Relaxed point defects in MgGeO3 (Cmcm)

Each is one defect in a periodic cell, named by the atoms that it adds and removes. Nearby atoms may have rearranged, and its site needn't be the most stable one. Unless it was free, the lattice is the bulk crystal's, which may come from another functional.

One interstitial Na atom (Ge24Mg24NaO72, charge -1), loosely relaxed in r2SCAN:
121
Lattice="8.4284 0 -6.9308 8.4284 0 6.9308 0 -9.3411 -6.9308" pbc="T T T"
O 7.052 -8.093 -10.866
O 9.864 -8.157 -10.84
Ge 5.621 -9.313 -10.413
Ge 8.41 -9.332 -10.401
O 8.438 -5.905 -9.933
O 11.238 -8.591 -8.694
O 5.662 -8.497 -8.725
O 8.448 -8.537 -8.69
Mg 7.059 -7.078 -8.624
Mg 9.852 -7.112 -8.643
Mg 12.625 -7.113 -8.645
Mg 4.285 -7.033 -8.632
O 7.03 -3.878 -8.633
O 11.24 -5.951 -7.349
O 8.436 -5.904 -7.338
O 5.66 -5.848 -7.331
Ge 2.812 -8.979 -7.024
Ge 8.473 -9.327 -6.95
Ge 14.005 -9.326 -6.949
Ge 4.221 -4.677 -6.884
Ge 7.039 -4.66 -6.893
Ge 9.823 -4.701 -6.891
Ge 12.66 -4.702 -6.891
O 9.861 -8.097 -6.574
O 12.618 -8.097 -6.574
O 1.178 -7.931 -6.555
O 4.444 -7.933 -6.553
O 7.085 -8.108 -6.55
O 15.393 -8.108 -6.549
O 5.612 -3.431 -6.457
O 8.421 -3.491 -6.43
O 11.243 -3.715 -6.257
Mg 11.24 -6.913 -5.297
Mg 7.005 -2.198 -5.33
Mg 5.633 -6.941 -5.225
Mg 8.411 -6.946 -5.183
Mg 14.07 -6.948 -5.182
O 1.398 -5.465 -5.161
O 4.226 -5.466 -5.161
O 7.016 -5.467 -5.159
O 15.465 -5.468 -5.159
O 8.419 -0.784 -5.19
Mg 2.811 -6.916 -5.054
O 9.804 -5.516 -5.15
O 12.677 -5.517 -5.149
O 11.239 -1.048 -4.98
Mg 9.743 -2.264 -4.793
Mg 12.736 -2.265 -4.804
O 9.787 -8.067 -3.992
O 12.691 -8.067 -3.99
O 2.812 -3.484 -3.95
O 4.184 -8.157 -3.908
O 6.997 -8.093 -3.936
O 8.44 -3.47 -3.824
O 14.04 -3.47 -3.826
O 5.612 -3.442 -3.844
O 11.24 -3.47 -3.749
Ge 11.238 -9.209 -3.554
Ge 5.638 -9.332 -3.469
Ge 8.43 -9.311 -3.483
Ge 11.238 -0.076 -3.458
Ge 1.389 -4.693 -3.441
Ge 4.237 -4.693 -3.44
Ge 7.024 -4.671 -3.438
Ge 9.839 -4.727 -3.417
Ge 12.643 -4.726 -3.417
Ge 15.455 -4.673 -3.437
O 4.158 -1.169 -3.145
O 2.812 -5.912 -3.034
O 5.614 -5.907 -3.003
O 8.408 -5.907 -2.994
O 11.241 -5.909 -2.991
O 14.071 -5.908 -2.993
O 6.987 -1.214 -3.049
O 9.745 -1.26 -2.949
O 12.732 -1.26 -2.949
Mg 2.813 -2.42 -2.34
O 11.238 -8.324 -1.909
O 5.601 -8.537 -1.76
O 8.386 -8.494 -1.796
Mg 5.652 -2.431 -1.802
Mg 16.829 -2.431 -1.813
Mg 6.989 -7.076 -1.697
Mg 9.764 -7.032 -1.697
O 1.458 -3.855 -1.71
O 4.166 -3.856 -1.71
O 7.023 -3.878 -1.702
O 9.816 -3.911 -1.678
O 12.663 -3.911 -1.678
Mg 11.24 -2.479 -1.658
Mg 8.434 -2.411 -1.672
Mg 14.045 -2.411 -1.671
O 0.99 -1.305 -0.64
O 4.625 -1.308 -0.631
O 5.617 -5.905 -0.407
O 11.24 -5.898 -0.365
O 8.393 -5.848 -0.4
O 9.866 -1.252 -0.402
O 12.612 -1.252 -0.402
O 7.165 -1.226 -0.414
O 15.31 -1.226 -0.414
Ge 7.016 -4.66 0.038
Ge 9.833 -4.676 0.047
Na 2.803 -1.943 -0.045
Ge 5.661 -0.004 -0.043
Ge 11.239 -0.005 -0.035
O 11.241 -3.433 0.439
O 5.634 -3.49 0.498
O 8.441 -3.431 0.475
Mg 7.047 -2.2 1.608
Mg 8.419 -6.941 1.706
Mg 9.833 -2.197 1.668
Mg 12.646 -2.198 1.669
O 5.633 -0.784 1.742
O 8.443 -0.757 1.725
O 14.035 -0.757 1.726
O 11.24 -0.738 1.688
O 8.439 -3.444 3.088
O 9.892 -1.171 3.783
O 7.064 -1.214 3.881
Ge 8.389 -0.003 6.885

One interstitial F atom (FGe24Mg24O72, charge -1), loosely relaxed in r2SCAN:
121
Lattice="8.4284 0 -6.9308 8.4284 0 6.9308 0 -9.3411 -6.9308" pbc="T T T"
O 9.835 -8.12 -10.772
O 7.019 -8.097 -10.746
O 8.41 -5.925 -10.027
Mg 7.047 -7.053 -8.737
Mg 9.855 -7.095 -8.673
Mg 12.621 -7.094 -8.677
O 2.809 -8.61 -8.607
O 11.238 -8.563 -8.634
O 5.669 -8.495 -8.615
O 8.447 -8.531 -8.609
O 14.029 -8.53 -8.609
Mg 4.214 -7.131 -8.572
Mg 8.525 -2.387 -8.461
O 11.24 -5.959 -7.397
O 5.639 -5.886 -7.395
O 8.441 -5.898 -7.403
Ge 7.043 -4.681 -6.95
Ge 9.857 -4.711 -6.952
Ge 12.624 -4.711 -6.953
Ge 8.472 -9.311 -6.868
Ge 11.239 -9.336 -6.907
Ge 14.005 -9.311 -6.868
Ge 5.713 -9.198 -6.82
Ge 16.763 -9.197 -6.82
O 1.384 -8.044 -6.471
O 4.233 -8.046 -6.473
O 8.455 -3.456 -6.545
O 5.623 -3.436 -6.543
O 9.862 -8.109 -6.449
O 12.615 -8.109 -6.45
O 7.1 -8.035 -6.417
O 15.376 -8.035 -6.416
O 11.242 -3.655 -6.316
Mg 2.811 -6.982 -5.366
O 4.214 -5.486 -5.253
Mg 9.773 -2.217 -5.267
O 9.807 -5.508 -5.199
O 12.673 -5.509 -5.199
O 7.024 -5.442 -5.219
Mg 6.994 -2.2 -5.161
O 11.239 -0.835 -5.223
Mg 0.008 -6.909 -5.121
Mg 5.616 -6.909 -5.122
Mg 8.41 -6.923 -5.085
Mg 11.24 -6.925 -5.143
Mg 14.07 -6.924 -5.082
O 5.586 -0.761 -5.125
O 8.355 -0.733 -5.076
O 2.81 -3.525 -4.076
O 5.602 -3.458 -3.954
O 8.426 -3.418 -3.927
O 14.053 -3.421 -3.926
O 4.214 -8.119 -3.842
O 7.029 -8.097 -3.816
O 9.837 -8.111 -3.814
O 12.64 -8.109 -3.814
O 11.238 -3.438 -3.836
Ge 1.38 -4.736 -3.532
Ge 4.24 -4.735 -3.533
Ge 9.832 -4.67 -3.488
Ge 12.644 -4.67 -3.49
Ge 7.029 -4.621 -3.486
Ge 15.455 -4.621 -3.486
Ge 11.24 -0.004 -3.458
Ge 11.24 -9.34 -3.433
Ge 5.62 -0.006 -3.382
Ge 8.426 -0.004 -3.385
O 2.811 -5.923 -3.095
O 5.64 -5.922 -3.099
O 8.406 -5.875 -3.065
O 11.238 -5.904 -3.055
O 14.073 -5.872 -3.065
O 4.215 -1.229 -2.995
O 9.849 -1.229 -2.999
O 12.629 -1.229 -2.998
O 7.003 -1.227 -2.941
Mg 2.812 -2.618 -2.441
Mg 7.001 -7.052 -1.806
O 1.418 -3.945 -1.807
O 4.205 -3.944 -1.808
O 9.802 -3.881 -1.755
O 12.676 -3.882 -1.756
Mg 11.24 -2.448 -1.815
O 8.377 -8.495 -1.684
O 6.987 -3.854 -1.748
O 15.491 -3.854 -1.748
Mg 8.393 -2.404 -1.652
Mg 14.085 -2.405 -1.653
Mg 9.832 -7.131 -1.64
Mg 5.526 -2.387 -1.531
F 2.808 -1.979 -0.849
O 5.611 -5.898 -0.474
O 8.411 -5.886 -0.463
O 11.239 -5.901 -0.465
O 9.849 -1.228 -0.371
O 12.629 -1.228 -0.37
O 7.123 -1.18 -0.321
O 15.354 -1.18 -0.322
O 1.067 -1.102 -0.259
O 4.553 -1.104 -0.26
Ge 2.809 -0.223 -0.08
Ge 7.009 -4.681 -0.019
Ge 9.823 -4.676 -0.042
Ge 12.655 -4.676 -0.043
O 11.239 -3.447 0.345
O 5.597 -3.457 0.387
O 8.427 -3.435 0.388
Mg 9.822 -2.247 1.606
Mg 12.655 -2.247 1.602
O 9.837 -5.485 1.678
O 7.027 -5.443 1.712
Mg 4.274 -2.22 1.656
Mg 7.054 -2.2 1.77
O 8.463 -0.76 1.806
O 11.239 -0.802 1.774
O 5.692 -0.734 1.854
O 8.45 -3.456 2.976
Ge 5.622 -0.004 3.545
Ge 8.426 -0.006 3.549
O 9.834 -1.228 3.935
O 7.044 -1.227 3.99

One interstitial F atom (FGe24Mg24O72, charge +1), loosely relaxed in r2SCAN:
121
Lattice="8.4284 0 -6.9308 8.4284 0 6.9308 0 -9.3411 -6.9308" pbc="T T T"
O 7.032 -8.103 -10.855
O 9.813 -8.08 -10.862
Ge 5.651 -9.335 -10.42
Ge 8.423 -9.333 -10.448
Ge 11.179 -9.298 -10.443
O 8.429 -5.898 -10.005
O 8.428 -8.491 -8.752
Mg 7.024 -7.048 -8.8
O 5.66 -8.55 -8.685
O 11.216 -8.52 -8.694
Mg 4.25 -7.09 -8.687
Mg 9.84 -7.04 -8.742
O 7.033 -3.901 -8.666
Mg 12.626 -7.055 -8.62
Mg 8.46 -2.498 -8.345
O 5.619 -5.917 -7.359
O 8.451 -5.915 -7.376
O 11.252 -5.905 -7.367
Ge 8.444 -9.281 -7.115
Ge 14.058 -9.306 -6.954
Ge 0.018 -9.308 -6.897
Ge 7.04 -4.72 -6.942
Ge 9.86 -4.689 -6.943
O 1.445 -8.095 -6.513
O 4.245 -8.105 -6.546
O 7.068 -8.142 -6.498
O 9.811 -8.136 -6.528
O 12.629 -8.101 -6.534
O 15.458 -8.081 -6.513
O 5.636 -3.457 -6.511
O 8.435 -3.457 -6.513
O 11.236 -3.44 -6.519
Mg 5.597 -6.895 -5.315
Mg 11.256 -6.906 -5.277
Mg 2.81 -6.906 -5.246
Mg 8.446 -6.944 -5.234
Mg 14.06 -6.899 -5.221
O 7.036 -5.491 -5.22
O 9.84 -5.47 -5.218
O 12.643 -5.458 -5.229
O 4.216 -5.445 -5.219
Mg 9.856 -2.259 -5.209
O 8.445 -0.791 -5.213
Mg 7.034 -2.247 -5.146
Mg 12.644 -2.21 -5.1
O 14.037 -3.505 -3.992
O 7.094 -8.266 -3.863
O 4.187 -8.053 -3.949
O 9.873 -8.085 -3.948
O 12.692 -8.083 -3.918
O 8.437 -3.453 -3.91
O 2.829 -3.43 -3.896
O 5.635 -3.447 -3.907
O 11.238 -3.444 -3.901
Ge 5.507 -9.267 -3.485
Ge 11.333 -9.304 -3.519
Ge 1.406 -4.667 -3.493
Ge 4.228 -4.681 -3.484
Ge 7.036 -4.69 -3.487
Ge 9.84 -4.693 -3.485
Ge 12.66 -4.684 -3.493
Ge 15.464 -4.639 -3.501
Ge 8.591 -9.213 -3.28
O 2.807 -5.89 -3.062
O 5.635 -5.912 -3.071
O 8.434 -5.918 -3.063
O 11.255 -5.9 -3.057
O 14.071 -5.904 -3.062
O 4.266 -1.223 -3.086
O 7.04 -1.228 -3.064
O 9.797 -1.211 -3.074
O 12.488 -1.173 -3.116
Mg 11.254 -2.42 -1.898
O 11.26 -8.524 -1.766
O 4.216 -3.887 -1.758
O 7.033 -3.894 -1.765
O 9.852 -3.885 -1.757
Mg 2.821 -2.417 -1.847
Mg 5.621 -2.439 -1.765
Mg 8.442 -2.447 -1.78
O 5.603 -8.484 -1.745
O 8.473 -8.441 -1.657
Mg 7.017 -7.045 -1.704
O 1.415 -3.887 -1.749
O 12.648 -3.894 -1.748
Mg 9.891 -7.015 -1.625
Mg 14.024 -2.508 -1.399
O 1.393 -1.204 -0.468
O 4.235 -1.221 -0.467
O 9.812 -1.205 -0.458
O 12.672 -1.215 -0.465
O 5.621 -5.887 -0.444
O 8.449 -5.88 -0.434
O 11.241 -5.892 -0.431
O 7.072 -1.213 -0.431
O 15.479 -1.191 -0.398
Ge 7.033 -4.671 -0.031
Ge 12.63 -4.675 -0.012
Ge 4.226 -4.64 -0.012
Ge 9.838 -4.631 -0.01
Ge 2.832 -0.001 -0.045
Ge 5.63 -0.004 -0.021
Ge 11.247 -0.006 -0.049
O 5.641 -3.416 0.36
O 8.428 -3.409 0.37
O 11.25 -3.423 0.414
Mg 7.003 -2.312 1.576
Mg 8.438 -6.876 1.718
O 7.03 -5.452 1.697
O 9.857 -5.446 1.704
Mg 12.664 -2.235 1.739
F 8.455 -0.86 1.69
O 2.795 -0.764 1.676
O 5.66 -0.782 1.718
O 11.258 -0.773 1.676
O 14.064 -0.772 1.708
Mg 9.895 -2.278 1.784
O 8.463 -3.498 2.93
O 9.99 -1.161 3.815
O 7.731 -1.439 4.004
O 6.326 -1.417 4.096

One interstitial F atom (FGe24Mg24O72, charge +3), loosely relaxed in r2SCAN:
121
Lattice="8.4284 0 -6.9308 8.4284 0 6.9308 0 -9.3411 -6.9308" pbc="T T T"
O 7.036 -8.079 -10.872
O 9.821 -8.069 -10.877
Ge 8.425 -9.315 -10.465
Ge 5.66 -9.316 -10.428
Ge 11.183 -9.297 -10.444
O 8.435 -5.847 -10.007
O 8.435 -8.47 -8.774
Mg 7.025 -7.036 -8.801
O 5.664 -8.537 -8.694
O 11.222 -8.528 -8.699
Mg 4.244 -7.087 -8.663
Mg 9.86 -7.03 -8.739
O 7.03 -3.893 -8.663
Mg 12.651 -7.089 -8.63
Mg 8.468 -2.515 -8.229
O 5.612 -5.914 -7.354
O 8.449 -5.914 -7.371
O 11.252 -5.905 -7.355
Ge 8.444 -9.261 -7.15
Ge 2.83 -9.334 -6.975
Ge 5.632 -9.329 -6.97
Ge 11.248 -9.335 -6.974
Ge 0.017 -9.317 -6.902
Ge 14.055 -9.323 -6.942
Ge 7.035 -4.734 -6.921
Ge 9.859 -4.695 -6.922
O 12.647 -8.096 -6.559
O 1.43 -8.091 -6.531
O 4.246 -8.104 -6.549
O 7.072 -8.141 -6.505
O 9.808 -8.134 -6.536
O 15.457 -8.092 -6.543
O 5.636 -3.47 -6.486
O 8.43 -3.478 -6.477
O 11.235 -3.438 -6.518
Mg 5.58 -6.895 -5.325
Mg 8.454 -6.943 -5.277
Mg 2.793 -6.897 -5.233
Mg 11.263 -6.899 -5.232
Mg 14.058 -6.894 -5.233
O 7.031 -5.509 -5.202
O 9.841 -5.471 -5.203
O 4.207 -5.444 -5.203
O 12.653 -5.426 -5.211
Mg 9.854 -2.253 -5.163
O 8.441 -0.791 -5.219
Mg 7.034 -2.254 -5.126
O 9.891 -8.069 -3.954
O 4.192 -8.045 -3.951
O 14.061 -3.432 -4.014
O 7.099 -8.33 -3.868
O 12.698 -8.072 -3.928
O 5.639 -3.457 -3.887
O 8.43 -3.458 -3.885
O 2.824 -3.416 -3.891
O 11.231 -3.437 -3.894
Ge 5.488 -9.285 -3.534
Ge 11.346 -9.298 -3.514
Ge 4.227 -4.688 -3.47
Ge 7.035 -4.711 -3.474
Ge 9.83 -4.7 -3.473
Ge 12.627 -4.669 -3.473
Ge 1.429 -4.643 -3.476
Ge 15.457 -4.641 -3.489
Ge 8.627 -9.227 -3.342
O 14.062 -5.859 -3.062
O 4.276 -1.214 -3.086
O 7.045 -1.213 -3.069
O 9.802 -1.201 -3.073
O 12.521 -1.173 -3.124
O 2.802 -5.882 -3.047
O 5.632 -5.926 -3.047
O 8.43 -5.93 -3.038
O 11.252 -5.897 -3.04
Mg 8.437 -2.435 -1.85
Mg 11.255 -2.407 -1.866
O 5.631 -8.571 -1.777
O 11.265 -8.529 -1.767
O 4.211 -3.884 -1.752
Mg 2.815 -2.402 -1.826
Mg 5.614 -2.429 -1.823
O 8.469 -8.505 -1.689
Mg 7.027 -7.091 -1.715
O 1.403 -3.871 -1.746
O 7.03 -3.893 -1.749
O 9.847 -3.879 -1.749
O 12.655 -3.881 -1.747
Mg 9.882 -7.037 -1.638
Mg 14.016 -2.511 -1.328
O 1.4 -1.21 -0.459
O 4.238 -1.224 -0.454
O 12.659 -1.221 -0.459
O 5.618 -5.901 -0.43
O 8.449 -5.891 -0.415
O 11.236 -5.892 -0.414
O 7.078 -1.207 -0.435
O 9.801 -1.204 -0.431
O 15.47 -1.217 -0.409
Ge 4.216 -4.651 -0.021
Ge 7.029 -4.693 -0.04
Ge 12.627 -4.676 0.005
Ge 9.843 -4.636 -0.017
O 5.632 -3.43 0.376
O 8.427 -3.422 0.395
O 11.25 -3.42 0.409
Mg 7.005 -2.288 1.421
Mg 8.434 -6.866 1.702
O 7.027 -5.428 1.711
O 9.839 -5.407 1.722
Mg 9.916 -2.257 1.686
Mg 4.194 -2.206 1.706
O 2.792 -0.755 1.68
O 5.661 -0.794 1.706
O 11.266 -0.757 1.681
O 14.069 -0.775 1.708
Mg 12.664 -2.231 1.773
F 8.439 -0.874 1.753
O 8.418 -3.408 2.908
O 9.98 -1.153 3.813
O 6.382 -1.539 4.047
O 7.713 -1.524 4.065

One interstitial F atom (FGe24Mg24O72, atomic moments summing to 0.9 μB), loosely relaxed in r2SCAN:
121
Lattice="8.4284 0 -6.9308 8.4284 0 6.9308 0 -9.3411 -6.9308" pbc="T T T"
O 7.03 -8.098 -10.782
O 9.844 -8.115 -10.784
Ge 8.431 -9.34 -10.357
O 8.408 -5.913 -10.022
Mg 7.06 -7.053 -8.749
Mg 9.864 -7.13 -8.729
Mg 12.641 -7.128 -8.713
O 9.827 -3.943 -8.694
O 11.251 -8.58 -8.65
O 14.054 -8.552 -8.628
O 2.818 -8.538 -8.64
O 5.672 -8.47 -8.643
O 8.445 -8.545 -8.635
Mg 4.229 -7.082 -8.622
Mg 8.473 -2.399 -8.471
O 11.225 -5.96 -7.404
O 5.605 -5.879 -7.378
O 8.379 -5.929 -7.409
Ge 9.767 -4.785 -6.976
Ge 12.658 -4.778 -6.968
Ge 8.47 -9.316 -6.895
Ge 11.248 -9.338 -6.912
Ge 14.042 -9.321 -6.889
Ge 5.693 -9.201 -6.869
Ge 16.824 -9.241 -6.874
Ge 6.998 -4.676 -6.944
O 9.862 -8.108 -6.479
O 12.64 -8.11 -6.478
O 15.429 -8.063 -6.453
O 1.423 -8.046 -6.47
O 4.214 -8.018 -6.459
O 8.448 -3.462 -6.544
O 5.615 -3.424 -6.528
O 7.085 -8.052 -6.441
O 11.174 -3.791 -6.165
Mg 2.799 -6.922 -5.274
Mg 11.226 -6.943 -5.161
O 4.201 -5.452 -5.231
O 9.792 -5.52 -5.203
O 12.655 -5.511 -5.205
O 7.017 -5.44 -5.213
Mg 7.008 -2.211 -5.193
Mg 9.796 -2.205 -5.198
Mg 5.6 -6.893 -5.131
Mg 8.39 -6.942 -5.092
Mg 14.062 -6.938 -5.114
O 5.61 -0.763 -5.146
O 8.399 -0.748 -5.139
O 2.8 -3.478 -3.97
O 5.596 -3.447 -3.926
O 8.422 -3.424 -3.918
O 14.04 -3.421 -3.922
O 4.225 -8.114 -3.845
O 7.036 -8.101 -3.838
O 9.837 -8.107 -3.847
O 12.654 -8.106 -3.848
O 11.233 -3.434 -3.834
Ge 1.376 -4.707 -3.511
Ge 4.227 -4.711 -3.509
Ge 9.818 -4.669 -3.475
Ge 12.639 -4.668 -3.475
Ge 7.012 -4.629 -3.478
Ge 15.449 -4.622 -3.484
Ge 11.25 -0.009 -3.462
Ge 11.249 -9.318 -3.441
Ge 5.625 -0.002 -3.4
O 2.798 -5.92 -3.097
O 5.629 -5.922 -3.088
O 8.403 -5.876 -3.053
O 11.23 -5.896 -3.059
O 14.059 -5.871 -3.062
O 4.205 -1.23 -3.003
O 7.02 -1.219 -2.981
O 9.846 -1.234 -3.03
O 12.649 -1.237 -3.025
Mg 2.796 -2.548 -2.258
Mg 7.017 -7.069 -1.785
O 4.208 -3.969 -1.776
Mg 11.226 -2.433 -1.765
O 8.411 -8.5 -1.705
Mg 9.839 -7.087 -1.69
O 6.983 -3.855 -1.738
O 9.797 -3.872 -1.745
O 12.654 -3.874 -1.745
O 15.464 -3.86 -1.744
Mg 8.39 -2.4 -1.695
Mg 14.058 -2.403 -1.692
Mg 5.536 -2.395 -1.529
O 5.638 -5.926 -0.465
O 11.225 -5.876 -0.454
O 8.416 -5.883 -0.443
F 2.93 -2.437 -0.445
O 7.076 -1.183 -0.352
O 9.847 -1.231 -0.39
O 12.65 -1.228 -0.384
O 15.426 -1.2 -0.354
O 1.252 -1.083 -0.365
O 4.425 -1.008 -0.396
Ge 7.014 -4.672 -0.015
Ge 9.816 -4.659 -0.027
Ge 12.632 -4.66 -0.026
Ge 2.833 -0.013 -0.013
O 5.544 -3.452 0.387
O 8.403 -3.422 0.402
O 11.226 -3.427 0.386
O 9.824 -5.454 1.696
O 7.007 -5.433 1.714
Mg 4.284 -2.203 1.749
Mg 7.065 -2.197 1.73
Mg 9.839 -2.235 1.658
Mg 12.66 -2.235 1.664
O 2.829 -0.808 1.72
Mg 8.421 -6.897 1.769
O 8.464 -0.761 1.782
O 11.249 -0.784 1.762
O 5.673 -0.737 1.794
O 8.442 -3.441 3.005
Ge 5.636 -0.002 3.511
Ge 8.44 -0.007 3.526
O 7.046 -1.226 3.95
O 9.858 -1.225 3.928

One interstitial F atom (FGe24Mg24O72, charge +2, atomic moments summing to 0.9 μB), loosely relaxed in r2SCAN:
121
Lattice="8.4284 0 -6.9308 8.4284 0 6.9308 0 -9.3411 -6.9308" pbc="T T T"
O 7.033 -8.09 -10.865
O 9.813 -8.074 -10.869
Ge 8.421 -9.325 -10.455
Ge 5.656 -9.325 -10.423
Ge 11.177 -9.297 -10.447
O 8.43 -5.863 -10.008
O 8.428 -8.479 -8.763
Mg 7.021 -7.037 -8.805
O 5.659 -8.539 -8.691
O 11.218 -8.526 -8.699
Mg 4.24 -7.083 -8.687
Mg 9.849 -7.035 -8.744
O 7.034 -3.892 -8.656
Mg 12.638 -7.075 -8.63
Mg 8.471 -2.518 -8.262
O 5.616 -5.916 -7.357
O 8.452 -5.914 -7.373
O 11.255 -5.907 -7.359
Ge 8.442 -9.271 -7.133
Ge 2.828 -9.339 -6.976
Ge 5.629 -9.334 -6.964
Ge 0.017 -9.313 -6.896
Ge 14.053 -9.317 -6.943
Ge 7.038 -4.728 -6.928
Ge 9.865 -4.692 -6.931
O 1.435 -8.093 -6.525
O 4.244 -8.107 -6.547
O 7.067 -8.144 -6.499
O 9.808 -8.137 -6.534
O 12.637 -8.101 -6.55
O 15.455 -8.089 -6.532
O 5.635 -3.468 -6.49
O 8.436 -3.471 -6.487
O 11.239 -3.437 -6.52
Mg 5.587 -6.889 -5.322
Mg 8.457 -6.938 -5.259
Mg 11.269 -6.896 -5.266
Mg 2.798 -6.896 -5.245
Mg 14.065 -6.888 -5.223
O 7.036 -5.503 -5.211
O 9.846 -5.47 -5.211
O 4.209 -5.445 -5.211
O 12.656 -5.435 -5.221
Mg 9.854 -2.26 -5.18
O 8.441 -0.793 -5.215
Mg 7.032 -2.254 -5.12
O 9.888 -8.069 -3.959
O 4.183 -8.043 -3.955
O 14.052 -3.448 -3.986
O 7.097 -8.31 -3.868
O 12.696 -8.077 -3.925
O 5.637 -3.453 -3.894
O 8.435 -3.457 -3.894
O 2.826 -3.419 -3.89
O 11.237 -3.436 -3.894
Ge 5.486 -9.27 -3.524
Ge 11.34 -9.299 -3.52
Ge 4.228 -4.685 -3.477
Ge 7.037 -4.703 -3.48
Ge 9.837 -4.699 -3.479
Ge 12.649 -4.668 -3.485
Ge 1.417 -4.647 -3.484
Ge 15.462 -4.625 -3.495
Ge 8.619 -9.209 -3.324
O 2.802 -5.884 -3.056
O 5.635 -5.926 -3.065
O 8.434 -5.931 -3.054
O 11.261 -5.895 -3.05
O 14.071 -5.872 -3.064
O 4.266 -1.217 -3.084
O 7.041 -1.222 -3.065
O 9.801 -1.206 -3.074
O 12.511 -1.167 -3.125
Mg 11.257 -2.418 -1.897
O 5.619 -8.541 -1.769
O 11.259 -8.526 -1.769
O 4.214 -3.891 -1.756
O 7.033 -3.902 -1.761
O 9.855 -3.888 -1.756
Mg 8.444 -2.453 -1.804
Mg 2.822 -2.413 -1.834
Mg 5.62 -2.444 -1.793
O 8.466 -8.483 -1.679
Mg 7.019 -7.071 -1.708
O 1.412 -3.88 -1.744
O 12.652 -3.888 -1.743
Mg 9.881 -7.026 -1.624
Mg 14.017 -2.521 -1.338
O 1.394 -1.209 -0.467
O 4.238 -1.221 -0.458
O 12.666 -1.22 -0.464
O 5.621 -5.899 -0.439
O 8.451 -5.89 -0.426
O 11.238 -5.894 -0.421
O 7.071 -1.21 -0.432
O 9.803 -1.205 -0.444
O 15.472 -1.208 -0.402
Ge 7.033 -4.685 -0.041
Ge 12.625 -4.676 -0.001
Ge 4.224 -4.645 -0.018
Ge 9.84 -4.63 -0.015
Ge 11.246 -0.004 -0.049
O 5.637 -3.424 0.357
O 8.428 -3.414 0.368
O 11.249 -3.421 0.414
Mg 7.002 -2.314 1.446
Mg 8.437 -6.862 1.721
O 7.029 -5.43 1.703
O 9.845 -5.419 1.713
Mg 9.904 -2.273 1.732
F 8.438 -0.873 1.727
O 2.793 -0.76 1.677
O 5.665 -0.796 1.718
O 11.259 -0.766 1.678
O 14.064 -0.776 1.711
Mg 4.202 -2.215 1.766
Mg 12.661 -2.237 1.764
O 8.442 -3.437 2.93
O 9.973 -1.15 3.808
O 6.371 -1.469 4.1
O 7.712 -1.481 4.06

One interstitial C atom (CGe24Mg24O72, charge +2), loosely relaxed in r2SCAN:
121
Lattice="8.4284 0 -6.9308 8.4284 0 6.9308 0 -9.3411 -6.9308" pbc="T T T"
O 7.004 -8.138 -10.858
O 9.853 -8.138 -10.858
O 8.428 -5.904 -10.028
Mg 6.933 -7.034 -9.058
Mg 9.923 -7.034 -9.057
O 8.428 -8.297 -8.783
O 7.031 -3.962 -8.662
O 9.824 -3.962 -8.662
O 2.802 -8.587 -8.649
O 5.658 -8.571 -8.637
O 11.199 -8.571 -8.637
O 14.054 -8.587 -8.649
Mg 4.207 -7.122 -8.557
Mg 12.65 -7.122 -8.558
Mg 8.428 -2.512 -8.588
O 5.568 -5.885 -7.387
O 11.287 -5.885 -7.388
O 8.428 -6.08 -7.339
Ge 8.429 -8.211 -7.02
Ge 5.616 -9.309 -6.877
Ge 11.24 -9.309 -6.877
Ge 7 -4.76 -6.926
Ge 9.856 -4.76 -6.926
Ge 8.429 -0.033 -6.911
O 1.397 -8.14 -6.51
O 4.161 -8.127 -6.502
O 12.696 -8.128 -6.502
O 15.459 -8.14 -6.51
O 5.632 -3.452 -6.52
O 8.428 -3.547 -6.546
O 11.224 -3.452 -6.52
O 6.775 -7.912 -6.391
O 10.083 -7.911 -6.392
Mg 2.814 -6.914 -5.271
Mg 14.042 -6.915 -5.271
Mg 7.011 -2.304 -5.27
Mg 9.845 -2.305 -5.269
O 1.413 -5.454 -5.208
O 7.031 -5.456 -5.161
O 9.825 -5.456 -5.161
O 15.443 -5.454 -5.208
O 4.214 -5.441 -5.2
O 12.643 -5.442 -5.2
O 5.626 -0.822 -5.187
O 8.429 -0.844 -5.19
O 11.231 -0.823 -5.187
Mg 5.597 -6.881 -5.064
Mg 11.259 -6.88 -5.063
Mg 8.428 -6.805 -4.669
O 4.229 -8.128 -3.868
O 12.627 -8.127 -3.868
O 2.803 -3.437 -3.876
O 5.612 -3.42 -3.88
O 8.428 -3.417 -3.882
O 11.243 -3.421 -3.88
O 14.053 -3.438 -3.877
O 7.072 -8.156 -3.845
O 9.784 -8.155 -3.846
Ge 1.402 -4.665 -3.492
Ge 4.213 -4.677 -3.468
Ge 12.643 -4.677 -3.468
Ge 15.455 -4.665 -3.492
Ge 5.602 -0.02 -3.465
Ge 8.429 -0.017 -3.508
Ge 11.254 -0.02 -3.464
Ge 7.009 -4.623 -3.43
Ge 9.846 -4.623 -3.43
O 2.818 -5.906 -3.088
O 14.039 -5.905 -3.088
O 5.629 -5.899 -3.047
O 11.227 -5.898 -3.047
O 8.428 -5.848 -2.964
O 4.209 -1.244 -3.03
O 7.034 -1.191 -2.952
O 9.822 -1.192 -2.952
O 12.648 -1.244 -3.031
Mg 5.567 -2.441 -1.815
Mg 8.427 -2.387 -1.767
Mg 11.288 -2.441 -1.815
O 8.428 -8.579 -1.686
O 4.212 -3.895 -1.743
O 12.644 -3.895 -1.744
O 7.018 -3.845 -1.719
O 9.837 -3.845 -1.719
Mg 2.783 -2.478 -1.698
Mg 14.072 -2.477 -1.699
Mg 7.019 -7.109 -1.624
Mg 9.837 -7.11 -1.623
O 5.635 -5.903 -0.419
O 8.429 -5.919 -0.406
O 11.22 -5.903 -0.419
O 1.407 -1.275 -0.408
O 15.451 -1.275 -0.408
O 4.278 -1.244 -0.403
O 12.578 -1.244 -0.403
O 7.249 -1.244 -0.248
O 9.609 -1.243 -0.247
Ge 4.222 -4.663 -0.006
Ge 7.029 -4.656 0
Ge 9.828 -4.655 0
Ge 12.634 -4.663 -0.005
Ge 2.81 -0.033 0.013
Ge 14.047 -0.034 0.013
C 8.429 -0.705 0.338
O 5.617 -3.436 0.425
O 11.239 -3.435 0.425
O 8.428 -3.484 0.453
Mg 8.428 -6.895 1.633
Mg 4.219 -2.255 1.702
Mg 12.638 -2.255 1.702
O 8.428 -0.997 1.711
O 5.643 -0.793 1.75
O 11.215 -0.792 1.75
Mg 6.973 -2.342 1.833
Mg 9.884 -2.341 1.834
O 8.429 -3.441 3.062
Ge 5.62 -0.019 3.489
Ge 11.236 -0.019 3.489
Ge 8.429 -0.047 3.567
O 7.031 -1.261 3.895
O 9.826 -1.262 3.895
